Relaxed point defects in AgSn2As3 (Cc)

Each is one defect in a periodic cell, named by the atoms that it adds and removes. Nearby atoms may have rearranged, and its site needn't be the most stable one. Unless it was free, the lattice is the bulk crystal's, which may come from another functional.

One Sn vacancy (Ag10As30Sn19), relaxed in r2SCAN+rVV10:
59
Lattice="-9.745 0 6.9482 -8.6038 6.4191 -6.9852 -17.2075 0 -13.9703" pbc="T T T"
Ag -27.387 5.794 -17.114
As -20.785 3.251 -16.512
As -24.756 5.451 -16.529
Sn -31.703 5.316 -13.921
Sn -24.406 5.373 -13.878
Ag -17.291 1.022 -13.84
Sn -20.829 3.162 -13.797
As -25.628 3.15 -13.058
As -29.222 5.429 -13.135
As -21.955 5.38 -13.022
As -18.278 3.211 -12.858
Ag -29.38 5.354 -10.575
Ag -22.011 5.202 -10.468
Ag -14.706 5.426 -10.513
Sn -14.665 1.088 -10.41
Sn -25.604 3.116 -10.38
As -18.404 3.153 -10.32
Sn -21.388 0.787 -10.103
As -15.969 3.333 -9.675
As -19.526 5.292 -9.651
As -23.009 2.994 -9.608
As -26.958 5.278 -9.565
As -12.28 5.335 -9.567
As -12.207 1.008 -9.534
Ag -19.634 0.905 -7.742
Ag -12.219 1.06 -6.991
Sn -23.182 3.138 -6.969
Sn -15.965 3.181 -6.961
Sn -19.413 5.302 -6.958
Sn -26.709 5.334 -6.893
Sn -12.111 5.361 -6.885
Sn -8.595 3.245 -6.802
As -17.333 1.018 -6.192
As -20.614 3.025 -6.225
As -24.527 1.002 -6.123
As -13.418 3.162 -6.116
As -24.25 5.344 -6.093
As -9.797 1.012 -6.041
As -17.004 5.363 -6.016
As -9.769 5.362 -5.779
Sn -17.046 1.011 -3.465
Sn -20.769 3.139 -3.5
Ag -17.154 5.358 -3.474
Sn -9.57 1.066 -3.39
Sn -13.491 3.154 -3.425
Sn -6.145 3.282 -3.362
As -14.573 0.923 -2.645
As -18.268 3.217 -2.559
As -10.926 3.242 -2.606
As -14.69 5.361 -2.603
As -7.158 1.077 -2.454
Ag -14.662 1.085 -0.112
Ag -7.187 1.035 0.103
Sn -10.968 3.168 0.07
As -12.247 0.986 0.868
As -15.785 3.162 0.916
As -4.798 0.998 1.173
Sn -12.058 1.051 3.543
As -9.652 1.025 4.523
